Relaxed structures from a DFT study of an O vacancy near the interface of amorphous Al2O3 on amorphous SiO2

They can include metastable forms and reference structures, such as a clean host or a free molecule. Learned potentials proposed many of the starting structures, and made any amorphous part.

A reaction's end (Al52HO147Si35, charge +1), relaxed in r2SCAN:
235
Lattice="11 0 0 0 11 0 0 0 24.3453" pbc="T T T"
Al 2.388 8.395 0.026
Al 5.353 1.001 0.126
Al 2.502 2.91 0.134
O 2.878 6.34 0.185
Si 7.127 7.413 0.233
O 1.051 1.951 0.365
Si 8.907 5.154 0.404
O 4.194 8.699 0.351
O 4.075 2.161 0.508
Al 6.008 4.81 0.575
O 2.377 10.286 0.585
Al 0.877 0.212 0.739
Al 10.523 2.81 0.835
O 7.661 4.347 1.14
O 9.446 1.54 1.169
O 6.071 6.541 1.169
Al 9.851 7.761 1.206
O 8.091 8.308 1.234
O 9.549 6.039 1.645
Al 3.832 10.011 1.592
O 5.136 0.19 1.735
O 1.861 7.986 1.681
O 2.64 3.712 1.765
Al 2.386 6.306 1.918
O 5.444 4.109 2.074
Al 4.174 2.952 2.173
O 10.923 3.549 2.393
O 0.616 10.862 2.49
Al 8.504 1.268 2.55
O 10.509 8.534 2.579
Al 7.413 9.094 2.811
Al 1.253 9.189 2.845
O 7.492 10.838 2.774
Al 5.442 6.774 2.9
Al 7.138 4.108 2.99
Al 10.324 5.149 2.989
O 1.204 5.539 2.975
O 5.806 8.462 2.959
O 7.086 2.271 3.105
Al 1.519 3.68 3.192
O 3.697 6.429 3.164
O 3.063 9.872 3.164
Al 5.929 0.86 3.251
O 4.414 1.99 3.629
O 8.765 4.37 3.701
Al 0.312 0.872 3.897
O 1.65 1.991 3.895
O 6.375 5.614 3.926
O 9.595 1.36 3.955
O 8.387 8.405 4.085
O 10.155 6.277 4.319
Al 10.19 8.006 4.307
O 2.767 4.057 4.441
O 0.967 8.56 4.49
Al 3.029 5.75 4.741
Al 3.861 10.291 4.663
O 5.546 10.845 4.688
Al 3.155 2.33 4.979
Al 9.127 5.202 5.341
Al 9.403 2.394 5.38
O 10.873 3.333 5.398
O 0.23 10.898 5.439
O 2.991 0.53 5.598
O 3.55 8.806 5.595
Al 6.219 5.939 5.748
O 4.398 5.702 5.809
Al 7.878 8.222 5.787
Al 1.865 8.331 5.933
O 8.001 6.398 6.017
O 8.378 3.659 6.08
O 1.992 6.591 6.093
O 7.955 10.042 6.128
Al 6.484 0.039 6.238
O 6.097 7.73 6.154
O 9.842 8.355 6.179
Al 9.679 10.441 6.422
Al 1.578 0.151 6.559
O 9.485 1.252 6.718
O 6.539 1.666 6.683
O 3.523 2.947 6.703
O 10.314 5.501 6.721
Al 4.713 8.517 6.862
Al 10.972 3.937 7.009
O 6.097 4.602 7.035
Al 7.117 3.178 7.174
Al 4.335 4.54 7.242
O 1.667 9.51 7.323
O 5.569 9.993 7.268
Al 9.838 6.95 7.582
O 1.253 1.436 7.704
O 1.541 4.232 7.682
Al 1.837 5.951 7.787
Al 2.478 2.782 8.229
O 10.09 10.496 8.177
Al 10.481 1.318 8.316
O 3.536 5.872 8.324
O 10.134 3.118 8.369
O 0.488 6.98 8.458
O 8.755 8.137 8.501
O 3.966 8.701 8.506
O 8.742 5.708 8.745
O 7.37 3.333 8.989
O 4.257 3.636 9.004
Al 2.395 9.364 8.969
Al 5.665 9.566 8.992
Al 8.903 9.729 9.215
Al 9.003 4.066 9.336
Al 7.762 7.004 9.373
O 7.263 10.356 9.359
O 6.194 7.869 9.63
O 4.962 10.991 9.796
O 1.921 2.698 9.94
Al 5.845 3.646 9.865
O 2.347 10.795 10.004
Al 3.678 5.201 10.05
O 10.766 1.054 10.183
O 1.782 5.427 10.162
Al 0.717 6.858 10.234
O 1.927 8.197 10.309
O 5.545 5.295 10.464
Al 6.576 0.563 10.578
Al 1.524 1.218 10.819
O 9.514 9.848 10.823
O 9.8 4.153 10.893
O 8.203 1.144 11.012
O 5.869 2.353 11.105
O 7.817 6.74 11.116
Si 9.609 0.392 11.222
Al 5.967 6.952 11.227
O 10.37 7.239 11.203
Al 3.914 10.648 11.175
Al 1.483 3.951 11.276
O 3.986 6.905 11.383
O 3.313 4.113 11.658
Si 2.909 8.305 11.681
O 5.672 10.808 12.016
O 3.001 0.824 12.139
Si 9.091 7.066 12.146
O 0.927 2.385 12.2
O 7.569 3.939 12.184
H 3.928 6.447 12.253
Si 9.149 4.269 12.375
Si 6.42 2.914 12.588
O 0.943 5.048 12.572
O 10.201 0.602 12.716
O 2.043 7.537 12.832
O 6.025 7.771 12.786
O 9.233 5.73 13.04
O 8.596 8.243 13.132
Si 10.769 2 13.323
O 5.303 3.838 13.316
Si 3.7 4 13.252
O 9.701 3.179 13.395
O 6.817 1.641 13.499
Si 1.665 6.08 13.547
Si 6.04 0.206 13.554
Si 3.194 1.078 13.762
Si 7.113 8.399 13.818
O 3.153 5.398 13.905
O 3.081 2.686 13.984
O 6.888 9.996 14.147
O 4.614 0.488 14.26
O 2.095 0.196 14.523
O 0.729 6.432 14.782
O 0.145 1.766 14.862
O 7.067 7.688 15.258
Si 1.008 0.649 15.647
Si 0.004 6.531 16.216
O 0.152 10.412 16.169
O 9.832 5.428 16.424
O 10.345 7.997 16.424
O 1.795 1.324 16.853
Si 6.891 7.813 16.863
O 5.417 7.265 17.235
O 1.161 6.303 17.303
Si 10.67 9.333 17.278
O 7.107 9.392 17.3
O 8.188 1.15 17.623
O 7.822 6.693 17.56
O 1.726 3.762 17.668
Si 8.874 5.487 17.747
O 8.236 3.979 17.939
O 3.246 8.346 17.919
O 9.437 9.918 18.118
Si 7.966 10.558 18.105
Si 1.863 2.244 18.16
Si 1.883 5.25 18.273
O 3.438 5.699 18.282
Si 4.241 7.119 18.302
O 0.746 8.981 18.405
Si 8.034 2.495 18.599
O 3.297 2.013 18.875
O 9.786 6.032 18.975
Si 2.226 8.999 18.985
O 0.74 1.756 19.241
O 6.536 2.269 19.215
O 2.615 10.519 19.265
O 7.266 10.744 19.564
O 1.144 5.222 19.723
Si 3.326 0.788 19.94
O 9.057 2.414 19.877
O 4.745 7.274 19.85
O 4.829 0.401 20.236
Si 6.332 0.947 20.156
Si 10.694 5.722 20.282
O 2.345 8.097 20.327
Si 0.796 1.393 20.841
O 9.747 4.693 21.082
Si 3.674 7.517 21.054
O 2.384 1.221 21.211
O 10.975 0.085 21.287
Si 9.581 3.127 21.253
O 10.997 6.841 21.369
O 0.063 2.584 21.643
O 6.627 1.35 21.662
O 3.381 6.189 21.91
O 4.29 8.634 22.046
O 9.898 8.963 22.135
O 8.547 2.857 22.461
Si 10.098 10.503 22.539
Si 0.01 7.869 22.599
O 8.676 0.238 22.724
Si 7.712 1.521 22.83
O 1.518 8.364 22.906
O 2.489 4.065 23.239
Si 3.432 5.359 23.291
Si 5.053 9.149 23.339
O 5.123 10.721 23.367
O 6.466 8.363 23.493
O 4.961 4.901 23.599
O 8.004 6.225 23.871
O 10.5 7.336 24.042
O 10.822 10.502 23.967
O 6.881 1.732 24.198
O 10.023 4.181 24.215

A reaction's end (Al52HO147Si35, charge +1), relaxed in r2SCAN:
235
Lattice="11 0 0 0 11 0 0 0 24.3453" pbc="T T T"
Al 2.382 8.361 0.041
Al 5.352 0.98 0.132
Al 2.493 2.885 0.155
O 2.865 6.312 0.203
Si 7.119 7.392 0.255
O 1.043 1.922 0.379
Si 8.901 5.129 0.42
O 4.189 8.669 0.365
O 4.067 2.134 0.521
Al 5.998 4.791 0.583
O 2.379 10.255 0.601
Al 0.882 0.182 0.754
Al 10.513 2.783 0.848
O 9.431 1.517 1.185
O 7.652 4.33 1.159
O 6.053 6.522 1.179
Al 9.848 7.737 1.228
O 8.084 8.277 1.267
Al 3.834 9.982 1.609
O 5.14 0.163 1.743
O 9.561 6.009 1.656
O 1.84 7.951 1.691
O 2.626 3.679 1.789
Al 2.374 6.273 1.94
O 5.434 4.082 2.079
Al 4.168 2.927 2.186
O 10.919 3.527 2.401
O 0.622 10.824 2.503
Al 8.498 1.247 2.572
O 10.503 8.506 2.608
Al 7.411 9.069 2.845
O 7.49 10.814 2.799
Al 5.422 6.749 2.912
Al 1.252 9.148 2.868
Al 7.132 4.09 3.003
Al 10.315 5.12 3.017
O 1.201 5.511 3.015
O 5.803 8.435 2.986
O 7.079 2.248 3.121
Al 1.504 3.648 3.225
O 3.678 6.407 3.182
O 3.072 9.819 3.185
Al 5.923 0.831 3.269
O 4.411 1.958 3.636
O 8.76 4.341 3.725
Al 0.307 0.829 3.905
O 1.636 1.956 3.928
O 6.374 5.595 3.916
O 9.603 1.349 3.966
O 8.391 8.411 4.131
O 10.149 6.26 4.338
Al 10.187 7.986 4.343
O 2.757 4.02 4.465
O 0.974 8.518 4.516
Al 3.867 10.224 4.692
O 5.543 10.808 4.708
Al 2.992 5.721 4.769
Al 3.166 2.292 4.987
Al 9.421 2.411 5.372
O 10.866 3.399 5.372
Al 9.136 5.194 5.375
O 0.222 10.861 5.448
O 2.994 0.483 5.603
Al 6.218 5.923 5.738
O 3.543 8.762 5.655
O 4.404 5.667 5.773
Al 7.878 8.195 5.832
O 7.982 6.377 5.996
Al 1.853 8.279 5.971
O 8.393 3.645 6.107
O 1.979 6.553 6.183
O 6.088 7.703 6.21
O 9.852 8.337 6.23
O 7.952 10.019 6.187
Al 6.466 10.998 6.264
Al 9.676 10.438 6.453
Al 1.575 0.125 6.555
O 9.525 1.265 6.713
O 6.551 1.624 6.703
O 3.582 2.899 6.692
O 10.308 5.523 6.768
Al 4.69 8.449 6.943
Al 0.021 3.975 6.993
O 6.111 4.576 7.011
Al 7.114 3.148 7.166
Al 4.354 4.534 7.219
O 1.626 9.487 7.343
O 5.54 9.958 7.302
O 1.612 4.207 7.632
O 1.286 1.42 7.702
Al 9.891 6.961 7.681
Al 1.886 5.918 7.946
Al 2.544 2.768 8.207
O 10.094 10.53 8.211
Al 10.512 1.35 8.303
O 3.657 5.937 8.263
O 10.181 3.152 8.364
O 0.486 6.912 8.628
O 8.787 8.159 8.569
O 3.908 8.709 8.579
O 8.711 5.73 8.751
O 7.387 3.307 8.981
O 4.282 3.668 8.981
Al 2.353 9.372 8.97
Al 5.678 9.596 9.025
Al 9.001 4.085 9.297
Al 8.924 9.754 9.266
Al 7.74 7.025 9.385
O 7.279 10.386 9.416
O 6.194 7.907 9.59
O 4.958 0.027 9.811
Al 5.855 3.652 9.844
O 2.01 2.662 9.924
O 1.911 5.367 9.933
Al 3.811 5.38 10.027
O 2.295 10.745 10.056
O 10.793 1.14 10.191
O 5.636 5.306 10.429
Al 0.669 6.578 10.474
O 1.734 8.245 10.52
Al 6.585 0.61 10.604
Al 1.546 1.237 10.836
O 9.78 4.248 10.867
H 1.029 8.803 10.918
O 9.597 9.93 10.854
O 8.217 1.19 11.059
O 5.873 2.393 11.126
O 7.761 6.79 11.133
O 3.995 6.974 11.076
Si 9.645 0.481 11.235
Al 1.645 3.976 11.167
Al 5.877 6.987 11.201
O 10.305 7.364 11.198
Al 3.933 10.632 11.193
O 3.362 4.164 11.674
Si 3.211 8.231 11.776
O 5.682 10.857 12.031
O 2.97 0.795 12.146
O 1.045 5.512 12.143
Si 9.032 7.134 12.141
O 0.992 2.55 12.195
O 7.58 3.955 12.226
Si 9.139 4.338 12.357
Si 6.402 2.962 12.616
O 10.296 0.719 12.702
O 5.936 7.868 12.744
O 9.238 5.795 13.02
O 2.33 7.66 13.018
O 8.526 8.296 13.132
Si 10.842 2.12 13.321
Si 3.698 4.008 13.27
O 9.787 3.307 13.387
O 5.306 3.905 13.351
O 6.775 1.688 13.541
Si 1.719 6.199 13.483
Si 6.029 0.239 13.576
Si 3.187 1.051 13.771
Si 7.036 8.441 13.8
O 3.129 2.652 13.971
O 2.958 5.259 13.99
O 6.876 10.034 14.172
O 4.59 0.44 14.276
O 2.066 0.191 14.524
O 0.617 6.43 14.612
O 0.201 1.854 14.859
O 6.974 7.687 15.217
Si 0.991 0.677 15.644
Si 10.989 6.531 16.107
O 0.093 10.457 16.14
O 9.823 5.433 16.365
O 10.367 8.008 16.35
Si 6.866 7.814 16.829
O 1.785 1.304 16.869
O 1.19 6.274 17.139
Si 10.666 9.334 17.235
O 5.411 7.271 17.253
O 7.104 9.392 17.253
O 7.817 6.687 17.486
O 8.202 1.14 17.595
O 1.714 3.756 17.645
Si 8.874 5.492 17.697
O 8.255 3.975 17.911
O 3.254 8.368 17.937
O 9.429 9.883 18.094
Si 7.967 10.546 18.071
Si 1.859 2.247 18.162
Si 1.869 5.265 18.192
O 3.424 5.709 18.233
Si 4.229 7.122 18.308
O 0.756 8.979 18.349
Si 8.044 2.486 18.571
O 3.298 2.018 18.865
O 9.774 6.07 18.92
Si 2.215 9.011 18.99
O 6.546 2.258 19.188
O 0.742 1.775 19.254
O 2.579 10.534 19.289
O 7.26 10.728 19.525
O 1.128 5.297 19.638
O 9.063 2.396 19.85
Si 3.324 0.799 19.939
O 4.71 7.241 19.865
Si 6.335 0.932 20.125
O 4.827 0.393 20.203
Si 10.678 5.751 20.233
O 2.324 8.108 20.332
Si 0.806 1.409 20.854
O 9.746 4.689 21.003
Si 3.641 7.501 21.068
O 2.399 1.258 21.215
Si 9.569 3.13 21.222
O 0.016 0.085 21.307
O 10.967 6.838 21.358
O 6.632 1.311 21.636
O 0.043 2.589 21.647
O 3.341 6.172 21.923
O 4.28 8.604 22.062
O 9.902 8.972 22.126
O 8.51 2.884 22.415
Si 10.115 10.508 22.545
Si 10.992 7.86 22.601
O 8.71 0.276 22.717
Si 7.707 1.531 22.805
O 1.507 8.329 22.92
O 2.479 4.039 23.258
Si 3.417 5.337 23.304
Si 5.047 9.124 23.353
O 5.117 10.697 23.376
O 6.466 8.347 23.513
O 4.95 4.889 23.604
O 7.994 6.202 23.892
O 10.465 7.336 24.041
O 10.823 10.48 23.981
O 6.866 1.733 24.169
O 10.003 4.146 24.219

A reaction's end (Al52HO147Si35, charge +1), relaxed in r2SCAN:
235
Lattice="11 0 0 0 11 0 0 0 24.3453" pbc="T T T"
Al 2.372 8.384 0.038
Al 5.335 0.998 0.136
Al 2.483 2.904 0.149
O 2.857 6.329 0.206
Si 7.101 7.414 0.24
O 1.03 1.943 0.362
Si 8.879 5.15 0.412
O 4.177 8.688 0.363
O 4.062 2.164 0.521
Al 5.979 4.816 0.59
O 2.365 10.277 0.588
Al 0.866 0.203 0.733
Al 10.501 2.806 0.83
O 7.631 4.347 1.15
O 9.419 1.536 1.155
O 6.043 6.546 1.177
Al 9.826 7.756 1.216
O 8.065 8.306 1.244
Al 3.818 10.003 1.603
O 5.118 0.187 1.746
O 9.522 6.033 1.653
O 1.834 7.98 1.688
O 2.612 3.703 1.778
Al 2.359 6.301 1.938
O 5.415 4.12 2.093
Al 4.152 2.956 2.188
O 10.899 3.543 2.39
Al 8.481 1.274 2.54
O 0.603 10.861 2.482
O 10.479 8.543 2.583
Al 7.386 9.102 2.816
Al 1.23 9.186 2.847
O 7.472 10.844 2.777
Al 5.413 6.782 2.91
Al 7.111 4.116 3.003
Al 10.299 5.142 2.999
O 1.171 5.533 2.984
O 5.776 8.472 2.963
O 7.065 2.276 3.107
Al 1.49 3.68 3.209
O 3.669 6.432 3.183
O 3.045 9.867 3.173
Al 5.912 0.861 3.264
O 4.399 1.986 3.636
O 8.742 4.359 3.713
Al 0.294 0.872 3.884
O 9.584 1.377 3.935
O 1.629 1.992 3.91
O 6.361 5.636 3.934
O 8.358 8.433 4.099
O 10.115 6.289 4.314
Al 10.159 8.015 4.311
O 2.756 4.055 4.441
O 0.947 8.541 4.484
Al 3.85 10.286 4.669
O 5.534 10.85 4.711
Al 3.02 5.742 4.77
Al 3.146 2.333 4.986
Al 9.387 2.442 5.337
O 10.851 3.399 5.366
Al 9.098 5.225 5.35
O 0.214 10.893 5.415
O 2.981 0.529 5.6
O 3.54 8.806 5.61
O 4.396 5.707 5.819
Al 6.202 5.973 5.764
Al 7.856 8.248 5.806
Al 1.854 8.307 5.915
O 7.975 6.427 6.02
O 8.364 3.679 6.085
O 1.983 6.579 6.122
O 6.078 7.773 6.199
O 9.812 8.378 6.179
O 7.919 10.063 6.161
Al 6.449 0.065 6.279
Al 9.657 10.468 6.388
Al 1.559 0.144 6.542
O 9.483 1.284 6.669
O 6.513 1.694 6.712
O 3.536 2.963 6.696
O 10.272 5.529 6.731
Al 4.688 8.556 6.903
Al 10.96 3.976 6.992
O 6.111 4.638 7.04
Al 7.109 3.204 7.186
Al 4.356 4.559 7.273
O 1.624 9.487 7.285
O 5.489 10.067 7.332
Al 9.82 6.973 7.602
O 1.246 1.463 7.655
O 1.535 4.251 7.66
Al 1.849 5.957 7.851
O 10.088 10.528 8.135
Al 2.485 2.811 8.191
Al 10.479 1.351 8.255
O 3.565 5.904 8.33
O 10.129 3.141 8.354
O 0.468 6.997 8.467
O 8.745 8.155 8.525
O 3.938 8.729 8.547
O 8.747 5.729 8.809
Al 2.302 9.28 8.923
O 7.365 3.349 8.997
O 4.301 3.659 8.992
Al 5.657 9.592 9.051
Al 8.874 9.781 9.15
O 7.256 10.49 9.223
Al 9.005 4.065 9.362
Al 7.78 7.027 9.456
O 6.249 7.959 9.668
O 1.973 2.719 9.899
Al 5.846 3.673 9.88
O 2.306 10.787 9.853
O 10.838 1.052 10.106
Al 3.749 5.388 10.117
O 1.786 5.458 10.116
O 5.058 10.837 10.204
Al 0.667 6.851 10.255
O 1.858 8.189 10.315
Al 6.739 0.669 10.5
O 5.635 5.321 10.469
Al 1.527 1.252 10.741
O 8.35 1.365 10.766
O 9.425 9.933 10.78
O 9.853 4.186 10.898
Si 9.642 0.478 11.121
O 5.93 2.337 11.149
O 4.046 6.974 11.14
Al 3.602 10.467 11.079
Al 1.545 3.983 11.227
O 7.779 6.793 11.21
Al 5.884 7.024 11.25
O 10.326 7.29 11.215
O 3.361 4.162 11.644
Si 2.975 8.136 11.618
O 2.856 0.729 12.049
H 6.491 9.704 11.973
O 6.726 10.665 12.047
O 0.959 2.416 12.13
O 7.659 3.95 12.2
Si 9.082 7.095 12.198
Si 9.238 4.298 12.395
O 0.961 5.058 12.522
O 10.171 0.67 12.638
Si 6.489 2.968 12.612
O 6.07 8.107 12.719
O 2.131 7.459 12.829
O 9.274 5.755 13.073
Si 3.756 4.006 13.229
O 8.628 8.259 13.232
Si 10.835 2.016 13.268
O 5.371 3.898 13.309
O 9.804 3.221 13.433
Si 1.712 6.028 13.546
Si 6.361 0.22 13.58
Si 3.288 0.998 13.617
O 6.938 1.724 13.57
O 4.763 0.329 13.707
O 3.25 2.585 13.867
Si 7.153 8.445 13.913
O 3.101 5.254 14.023
O 6.981 10.022 14.422
O 2.36 0.138 14.594
O 0.317 1.667 14.749
O 0.738 6.4 14.756
O 6.991 7.609 15.264
Si 1.159 0.588 15.605
O 0.291 10.339 16.091
Si 0.022 6.499 16.19
O 9.848 5.399 16.414
O 10.36 7.968 16.39
O 1.825 1.307 16.852
Si 6.878 7.763 16.884
Si 10.716 9.314 17.213
O 1.169 6.275 17.292
O 5.418 7.218 17.282
O 7.12 9.34 17.305
O 7.834 6.653 17.547
O 8.165 1.137 17.582
O 1.717 3.735 17.674
Si 8.893 5.456 17.738
O 8.247 3.951 17.927
O 3.241 8.307 17.926
O 9.473 9.953 17.996
Si 7.983 10.538 18.065
Si 1.873 2.218 18.163
Si 1.875 5.223 18.275
O 3.433 5.662 18.305
Si 4.228 7.083 18.332
O 0.741 8.961 18.389
Si 8.035 2.467 18.583
O 3.307 1.995 18.883
O 9.792 6.012 18.97
Si 2.218 8.976 18.98
O 0.749 1.714 19.235
O 6.541 2.24 19.207
O 2.62 10.497 19.242
O 7.302 10.72 19.536
O 1.138 5.201 19.725
Si 3.338 0.755 19.931
O 9.065 2.371 19.854
O 4.72 7.253 19.88
Si 6.347 0.907 20.137
O 4.844 0.354 20.201
Si 10.686 5.693 20.285
O 2.321 8.09 20.333
Si 0.804 1.359 20.836
O 9.731 4.654 21.06
Si 3.643 7.51 21.075
O 2.393 1.176 21.206
Si 9.583 3.086 21.234
O 10.969 0.062 21.288
O 10.983 6.798 21.388
O 6.63 1.299 21.648
O 0.073 2.562 21.623
O 3.347 6.184 21.93
O 4.261 8.632 22.058
O 9.897 8.936 22.125
O 8.553 2.807 22.442
Si 10.092 10.475 22.538
Si 10.997 7.84 22.608
O 8.664 0.196 22.731
Si 7.705 1.484 22.823
O 1.505 8.336 22.915
O 2.465 4.057 23.252
Si 3.406 5.351 23.309
Si 5.028 9.147 23.349
O 5.09 10.719 23.378
O 6.445 8.365 23.498
O 4.937 4.896 23.61
O 7.977 6.224 23.88
O 10.816 10.479 23.966
O 10.476 7.327 24.052
O 6.866 1.714 24.183
O 9.987 4.175 24.212

A reaction's end (Al52HO147Si35, charge +1), relaxed in r2SCAN:
235
Lattice="11 0 0 0 11 0 0 0 24.3453" pbc="T T T"
Al 2.394 8.396 0.026
Al 5.356 0.998 0.126
Al 2.509 2.91 0.13
O 2.883 6.342 0.18
Si 7.134 7.411 0.23
O 1.059 1.952 0.367
Si 8.915 5.153 0.403
O 4.2 8.697 0.353
O 4.079 2.158 0.508
Al 6.017 4.808 0.571
O 2.385 10.286 0.592
Al 0.886 0.213 0.747
Al 10.53 2.809 0.839
O 7.67 4.346 1.14
O 9.456 1.538 1.178
O 6.081 6.538 1.168
Al 9.857 7.762 1.207
O 8.097 8.308 1.231
O 9.556 6.04 1.644
Al 3.841 10.005 1.598
O 5.143 0.186 1.734
O 1.87 7.986 1.682
O 2.651 3.717 1.758
Al 2.396 6.305 1.913
O 5.454 4.108 2.072
Al 4.183 2.953 2.17
O 10.932 3.546 2.398
O 0.626 10.861 2.499
Al 8.516 1.263 2.56
O 10.52 8.529 2.582
Al 7.421 9.09 2.81
Al 1.263 9.188 2.849
O 7.503 10.834 2.776
Al 5.452 6.77 2.899
Al 7.149 4.104 2.988
Al 10.334 5.15 2.986
O 1.211 5.54 2.966
O 5.814 8.458 2.958
O 7.098 2.269 3.105
Al 5.936 0.86 3.245
Al 1.532 3.682 3.184
O 3.706 6.429 3.16
O 3.075 9.863 3.173
O 4.426 1.992 3.627
O 8.775 4.373 3.699
Al 0.327 0.874 3.907
O 1.667 1.992 3.888
O 6.385 5.61 3.929
O 9.605 1.35 3.968
O 8.394 8.388 4.079
O 10.172 6.269 4.325
Al 10.201 7.998 4.306
O 2.777 4.062 4.433
O 0.975 8.563 4.496
Al 3.039 5.753 4.738
Al 3.873 10.284 4.671
O 5.557 10.835 4.674
Al 3.167 2.336 4.978
Al 9.137 5.191 5.34
Al 9.415 2.369 5.404
O 10.895 3.288 5.429
O 0.254 10.901 5.454
O 3.01 0.533 5.601
O 3.561 8.805 5.62
O 4.405 5.709 5.81
Al 6.227 5.934 5.75
Al 7.886 8.216 5.781
Al 1.872 8.333 5.94
O 8.018 6.392 6.026
O 8.391 3.648 6.079
O 1.992 6.59 6.084
O 7.98 10.034 6.112
Al 6.509 0.032 6.208
O 6.108 7.721 6.156
O 9.853 8.347 6.177
Al 9.703 10.419 6.43
Al 1.602 0.16 6.572
O 6.555 1.661 6.637
O 9.493 1.226 6.74
O 3.521 2.962 6.694
O 10.323 5.478 6.723
Al 4.731 8.51 6.884
Al 10.983 3.917 7.029
O 6.099 4.597 7.034
Al 7.116 3.168 7.157
Al 4.332 4.554 7.247
O 5.61 9.982 7.244
O 1.689 9.514 7.343
Al 9.824 6.926 7.572
O 1.282 1.432 7.733
O 1.542 4.235 7.713
Al 1.835 5.954 7.775
O 10.132 10.471 8.184
Al 10.504 1.301 8.32
Al 2.516 2.807 8.256
O 3.528 5.896 8.319
O 10.138 3.094 8.384
O 0.486 6.985 8.44
O 8.779 8.115 8.515
O 4.003 8.765 8.545
O 8.733 5.686 8.746
O 7.362 3.291 8.974
O 4.232 3.641 8.987
Al 2.42 9.377 8.983
Al 5.732 9.607 8.968
Al 8.948 9.702 9.224
Al 8.991 4.042 9.339
O 7.329 10.383 9.344
Al 7.762 6.99 9.388
O 5.073 0.166 9.636
O 6.235 7.915 9.598
Al 5.823 3.658 9.825
O 1.942 2.701 9.968
O 2.458 10.828 10.013
Al 3.703 5.341 10.105
O 10.807 1.015 10.19
O 1.767 5.469 10.207
Al 0.667 6.869 10.21
O 1.875 8.251 10.34
O 5.589 5.295 10.408
Al 6.668 0.647 10.499
Al 1.512 1.237 10.844
O 9.523 9.842 10.843
O 9.796 4.136 10.889
Al 4.021 0.015 10.997
O 8.265 1.187 11.003
O 5.864 2.385 11.089
O 7.777 6.727 11.127
O 4.017 6.948 11.084
Si 9.639 0.382 11.237
Al 5.883 6.968 11.195
O 10.327 7.229 11.186
Al 1.512 3.964 11.295
Si 2.894 7.96 11.624
O 3.318 4.161 11.699
H 3.563 9.263 11.937
O 5.657 10.874 11.91
O 3.004 0.859 12.132
Si 9.055 7.044 12.142
O 0.93 2.372 12.216
O 7.574 3.947 12.175
Si 9.155 4.258 12.372
Si 6.403 2.958 12.579
O 0.9 4.963 12.624
O 10.219 0.587 12.732
O 5.978 7.829 12.734
O 2.031 7.39 12.824
O 9.235 5.717 13.039
O 8.572 8.22 13.131
Si 10.77 1.996 13.338
O 5.31 3.882 13.33
Si 3.701 4.025 13.294
O 9.681 3.154 13.394
Si 6.031 0.216 13.481
O 6.783 1.658 13.463
Si 1.631 5.976 13.608
Si 3.2 1.07 13.767
Si 7.077 8.409 13.773
O 3.13 2.664 13.996
O 6.907 10.022 14.043
O 3.062 5.296 14.073
O 4.609 0.422 14.21
O 2.087 0.194 14.51
O 0.659 6.437 14.779
O 0.145 1.768 14.878
O 6.997 7.734 15.229
Si 1.013 0.648 15.651
Si 10.961 6.539 16.223
O 0.164 10.409 16.177
O 9.791 5.437 16.437
O 10.314 8.008 16.442
O 1.811 1.323 16.848
Si 6.848 7.845 16.838
O 5.378 7.297 17.223
O 1.131 6.306 17.295
Si 10.649 9.345 17.288
O 7.079 9.424 17.276
O 7.783 6.725 17.532
O 8.15 1.181 17.616
O 1.718 3.765 17.664
Si 8.826 5.516 17.752
O 3.204 8.359 17.921
O 8.183 4.011 17.953
O 9.411 9.953 18.101
Si 7.937 10.584 18.089
Si 1.861 2.247 18.156
Si 1.855 5.256 18.266
O 3.408 5.716 18.284
Si 4.209 7.137 18.294
O 0.709 8.993 18.434
Si 7.998 2.519 18.601
O 3.291 2.018 18.878
O 9.736 6.069 18.981
Si 2.196 9.009 19
O 0.732 1.756 19.232
O 6.508 2.283 19.231
O 2.595 10.527 19.282
O 7.241 10.755 19.552
O 1.099 5.226 19.707
O 4.726 7.291 19.839
Si 3.311 0.797 19.949
O 9.037 2.433 19.867
Si 6.314 0.953 20.162
O 4.811 0.408 20.256
Si 10.658 5.741 20.276
O 2.33 8.104 20.338
Si 0.782 1.411 20.836
O 9.712 4.712 21.078
Si 3.665 7.523 21.053
O 2.369 1.243 21.216
Si 9.562 3.144 21.243
O 10.966 0.106 21.296
O 10.985 6.849 21.367
O 0.05 2.612 21.623
O 6.628 1.342 21.668
O 3.383 6.189 21.904
O 4.287 8.633 22.049
O 9.902 8.974 22.138
O 8.539 2.863 22.459
Si 10.1 10.513 22.549
Si 0.009 7.875 22.599
O 8.678 0.245 22.744
Si 7.71 1.526 22.835
O 1.518 8.366 22.909
O 2.497 4.065 23.235
Si 3.438 5.36 23.287
Si 5.057 9.146 23.339
O 5.132 10.718 23.367
O 6.47 8.357 23.49
O 4.967 4.903 23.597
O 8.011 6.222 23.869
O 10.5 7.338 24.04
O 10.83 10.504 23.975
O 6.88 1.741 24.202
O 10.031 4.178 24.217
